Relaxed structures from a DFT study of these cases:
- the reaction C2H5O* → C2H4O + H* at a full inhibitor layer of ethanol (bound by EtOH → C2H5O* + ½ H2; 5.7 per nm²) on bare Ru(0001)
- the reaction C2H5O* → C2H5* + O* at a full inhibitor layer of ethanol (bound by EtOH → C2H5O* + ½ H2; 5.7 per nm²) on bare Ru(0001)

They can include metastable forms and reference structures, such as a clean host or a free molecule. Learned potentials proposed many of the starting structures, and made any amorphous part.

A slab (C16H41O8Ru100), relaxed in r2SCAN+rVV10 with the first 50 atoms held:
165
Lattice="13.485 0 0 -6.7425 11.6784 0 0 0 27.5" pbc="T T F"
Ru 0 1.557 6
Ru 2.697 1.557 6
Ru 5.394 1.557 6
Ru 8.091 1.557 6
Ru 10.788 1.557 6
Ru -1.349 3.893 6
Ru 1.348 3.893 6
Ru 4.045 3.893 6
Ru 6.742 3.893 6
Ru 9.439 3.893 6
Ru -2.697 6.229 6
Ru 0 6.229 6
Ru 2.697 6.229 6
Ru 5.394 6.229 6
Ru 8.091 6.229 6
Ru -4.046 8.564 6
Ru -1.349 8.564 6
Ru 1.348 8.564 6
Ru 4.045 8.564 6
Ru 6.742 8.564 6
Ru -5.394 10.9 6
Ru -2.697 10.9 6
Ru 0 10.9 6
Ru 2.697 10.9 6
Ru 5.394 10.9 6
Ru 1.348 0.779 8.126
Ru 4.045 0.779 8.126
Ru 6.742 0.779 8.126
Ru 9.439 0.779 8.126
Ru 12.136 0.779 8.126
Ru 0 3.114 8.126
Ru 2.697 3.114 8.126
Ru 5.394 3.114 8.126
Ru 8.091 3.114 8.126
Ru 10.788 3.114 8.126
Ru -1.349 5.45 8.126
Ru 1.348 5.45 8.126
Ru 4.045 5.45 8.126
Ru 6.742 5.45 8.126
Ru 9.439 5.45 8.126
Ru -2.697 7.786 8.126
Ru 0 7.786 8.126
Ru 2.697 7.786 8.126
Ru 5.394 7.786 8.126
Ru 8.091 7.786 8.126
Ru -4.046 10.121 8.126
Ru -1.349 10.121 8.126
Ru 1.348 10.121 8.126
Ru 4.045 10.121 8.126
Ru 6.742 10.121 8.126
Ru 2.683 1.546 10.242
Ru 10.778 1.549 10.248
Ru 0.019 1.554 10.247
Ru -1.342 3.904 10.242
Ru 9.443 3.889 10.25
Ru -0.004 6.228 10.244
Ru 8.105 6.239 10.24
Ru -4.048 8.548 10.244
Ru -1.34 8.559 10.245
Ru 6.745 8.562 10.22
Ru -2.692 10.906 10.249
Ru -0.009 10.894 10.246
Ru 2.71 10.894 10.24
Ru 5.402 1.555 10.253
Ru 8.093 1.571 10.259
Ru 1.35 3.9 10.27
Ru 4.051 3.905 10.252
Ru 6.742 3.88 10.255
Ru -2.687 6.221 10.258
Ru 2.698 6.222 10.273
Ru 5.389 6.221 10.266
Ru 1.347 8.558 10.258
Ru 4.045 8.571 10.264
Ru -5.397 10.915 10.283
Ru 5.391 10.896 10.281
Ru 4.055 0.821 12.298
Ru 6.78 0.751 12.305
Ru 9.398 0.766 12.307
Ru 12.129 0.814 12.292
Ru -0.043 3.128 12.302
Ru 2.745 3.101 12.326
Ru 5.365 3.091 12.314
Ru 10.837 3.088 12.299
Ru 8.111 3.169 12.325
Ru 6.756 5.419 12.292
Ru 9.427 5.429 12.296
Ru -1.33 5.484 12.298
Ru 1.317 5.468 12.328
Ru 4.048 5.487 12.321
Ru -2.684 7.795 12.306
Ru 0.025 7.752 12.296
Ru 2.689 7.766 12.315
Ru 5.409 7.773 12.297
Ru 8.048 7.794 12.295
Ru -4.004 10.105 12.285
Ru -1.386 10.078 12.312
Ru 1.31 10.138 12.286
Ru 6.74 10.078 12.298
Ru 1.342 0.759 12.379
Ru 4.015 10.11 12.373
H 2.636 4.703 13.353
O -1.333 2.387 13.843
O 6.719 8.497 13.844
O 4.055 2.331 13.873
O 8.262 4.661 13.915
O -2.678 9.291 13.854
O 1.333 11.664 13.851
O 1.387 0.827 14.359
H 3.214 8.003 14.443
O 3.93 9.959 14.377
H 1.996 9.274 14.674
C 3.047 9.028 14.906
H -5.221 10.528 14.915
H 6.628 11.182 14.885
H -3.119 5.986 15.059
C -5.811 11.434 15.14
H 4.016 4.681 15.247
H 6.653 6.22 15.181
C 8.014 0.011 15.274
H 6.411 1.432 15.328
C -1.278 2.528 15.261
C 3.901 2.528 15.284
C 8.73 4.603 15.263
H 5.037 6.908 15.28
C 6.615 8.369 15.264
C -2.542 9.29 15.27
H -1.424 11.11 15.305
H 8.016 2.147 15.389
H 9.404 3.743 15.35
H 5.577 3.865 15.418
H -3.168 11.33 15.427
H 2.831 2.482 15.502
H -1.529 3.568 15.501
H 8.835 6.743 15.505
H -1.696 8.642 15.527
H 11.494 0.526 15.634
H 10.232 1.756 15.565
H -0.242 2.342 15.556
C 6.063 7.015 15.639
H 5.963 9.174 15.612
H 0.668 10.833 15.6
H 2.289 11.55 15.647
C 7.414 1.311 15.743
C 4.524 3.834 15.714
C 9.461 5.864 15.663
H 7.615 8.521 15.686
H -3.454 8.853 15.696
C -2.335 10.704 15.75
H 4.383 1.688 15.792
C 11.25 1.557 15.908
H 7.865 4.426 15.914
C 3.186 8.883 16.415
C 1.037 0.067 16.625
H 9.741 5.815 16.719
H 6.073 6.883 16.725
H 4.187 8.563 16.701
H 7.359 1.348 16.834
H 4.457 3.943 16.8
H 2.467 8.149 16.785
H -2.252 10.746 16.839
H 2.061 0.335 16.894
H 0.385 0.893 16.909
H 2.985 9.842 16.898
H 11.276 1.654 16.996
H -5.997 10.869 17.211

A slab (C18H45O9Ru100), relaxed in r2SCAN+rVV10 with the first 50 atoms held:
172
Lattice="13.485 0 0 -6.7425 11.6784 0 0 0 27.5" pbc="T T F"
Ru 0 1.557 6
Ru 2.697 1.557 6
Ru 5.394 1.557 6
Ru 8.091 1.557 6
Ru 10.788 1.557 6
Ru -1.349 3.893 6
Ru 1.348 3.893 6
Ru 4.045 3.893 6
Ru 6.742 3.893 6
Ru 9.439 3.893 6
Ru -2.697 6.229 6
Ru 0 6.229 6
Ru 2.697 6.229 6
Ru 5.394 6.229 6
Ru 8.091 6.229 6
Ru -4.046 8.564 6
Ru -1.349 8.564 6
Ru 1.348 8.564 6
Ru 4.045 8.564 6
Ru 6.742 8.564 6
Ru -5.394 10.9 6
Ru -2.697 10.9 6
Ru 0 10.9 6
Ru 2.697 10.9 6
Ru 5.394 10.9 6
Ru 1.348 0.779 8.126
Ru 4.045 0.779 8.126
Ru 6.742 0.779 8.126
Ru 9.439 0.779 8.126
Ru 12.136 0.779 8.126
Ru 0 3.114 8.126
Ru 2.697 3.114 8.126
Ru 5.394 3.114 8.126
Ru 8.091 3.114 8.126
Ru 10.788 3.114 8.126
Ru -1.349 5.45 8.126
Ru 1.348 5.45 8.126
Ru 4.045 5.45 8.126
Ru 6.742 5.45 8.126
Ru 9.439 5.45 8.126
Ru -2.697 7.786 8.126
Ru 0 7.786 8.126
Ru 2.697 7.786 8.126
Ru 5.394 7.786 8.126
Ru 8.091 7.786 8.126
Ru -4.046 10.121 8.126
Ru -1.349 10.121 8.126
Ru 1.348 10.121 8.126
Ru 4.045 10.121 8.126
Ru 6.742 10.121 8.126
Ru 0.017 1.548 10.247
Ru 2.678 1.547 10.245
Ru 10.777 1.549 10.25
Ru -1.351 3.905 10.247
Ru 4.055 3.903 10.243
Ru 0.004 6.225 10.223
Ru 8.105 6.238 10.245
Ru -4.052 8.55 10.241
Ru -1.334 8.566 10.247
Ru 6.744 8.56 10.22
Ru -0.009 10.897 10.247
Ru 2.71 10.891 10.243
Ru 5.401 1.555 10.253
Ru 8.09 1.571 10.259
Ru 1.355 3.898 10.276
Ru 6.744 3.878 10.254
Ru 9.44 3.888 10.251
Ru -2.691 6.216 10.273
Ru 2.701 6.217 10.272
Ru 5.388 6.22 10.274
Ru 1.344 8.564 10.268
Ru 4.049 8.57 10.266
Ru -5.398 10.915 10.283
Ru -2.691 10.907 10.251
Ru 5.389 10.895 10.282
Ru 4.049 0.822 12.296
Ru 6.776 0.753 12.306
Ru 9.394 0.763 12.306
Ru 12.126 0.814 12.293
Ru -0.032 3.093 12.284
Ru 2.75 3.114 12.294
Ru 5.355 3.099 12.311
Ru 10.834 3.087 12.302
Ru 8.109 3.16 12.326
Ru 6.76 5.418 12.293
Ru 9.418 5.424 12.298
Ru -1.323 5.472 12.313
Ru 1.341 5.457 12.323
Ru 4.041 5.468 12.303
Ru -2.722 7.813 12.284
Ru 0.012 7.753 12.306
Ru 2.728 7.767 12.304
Ru 5.407 7.768 12.303
Ru 8.051 7.797 12.3
Ru -4.001 10.106 12.283
Ru -1.387 10.08 12.314
Ru 1.31 10.146 12.285
Ru 6.738 10.077 12.295
Ru 1.344 0.76 12.383
Ru 4.013 10.107 12.376
O -1.332 2.383 13.847
O 6.717 8.5 13.846
O 4.028 2.378 13.871
O 8.251 4.655 13.923
O 0.003 6.264 13.857
O -2.69 9.301 13.86
O 1.325 11.675 13.859
O 1.394 0.845 14.367
H 3.168 8.005 14.433
O 3.907 9.954 14.388
H 1.965 9.292 14.68
C 3.016 9.032 14.906
H -5.239 10.543 14.916
H 6.62 11.219 14.897
H 4.081 4.749 15.038
H -3.153 6.018 15
C -5.815 11.457 15.147
H 6.644 6.235 15.196
C 7.992 0.026 15.28
H 6.391 1.451 15.328
C -1.296 2.498 15.264
C 3.88 2.625 15.271
C 8.728 4.615 15.265
C 0.072 6.342 15.284
H 5.03 6.927 15.285
C 6.607 8.384 15.265
C -2.595 9.36 15.276
H -1.443 11.157 15.253
H -3.182 11.419 15.348
H 7.997 2.163 15.378
H 9.41 3.761 15.358
H 5.592 3.918 15.416
H 2.12 5.735 15.427
H 10.201 1.754 15.54
H 2.81 2.602 15.497
H -1.538 3.538 15.522
H 0.967 4.397 15.485
H 8.816 6.759 15.509
H 11.441 0.503 15.599
H -0.267 2.291 15.572
C 4.52 3.942 15.634
C 9.455 5.886 15.643
C 6.054 7.034 15.648
H 0.285 7.385 15.552
H -1.77 8.708 15.589
H 5.952 9.192 15.604
H 0.638 10.853 15.604
C 7.395 1.331 15.741
H -0.914 6.081 15.684
H 7.605 8.541 15.691
H -3.526 8.96 15.698
C -2.366 10.787 15.704
H 2.262 11.56 15.665
H 4.354 1.802 15.815
C 1.147 5.423 15.812
C 11.212 1.532 15.888
H 7.873 4.44 15.93
C 3.159 8.872 16.414
C 1.046 0.08 16.634
H 4.373 4.17 16.694
H 9.776 5.84 16.688
H 6.061 6.908 16.735
H 4.16 8.546 16.691
H 7.344 1.376 16.833
H 2.441 8.137 16.787
H -2.292 10.869 16.792
H 2.072 0.339 16.898
H 0.4 0.909 16.929
H 1.174 5.451 16.905
H 2.963 9.828 16.905
H 11.232 1.611 16.979
H -5.991 10.881 17.217
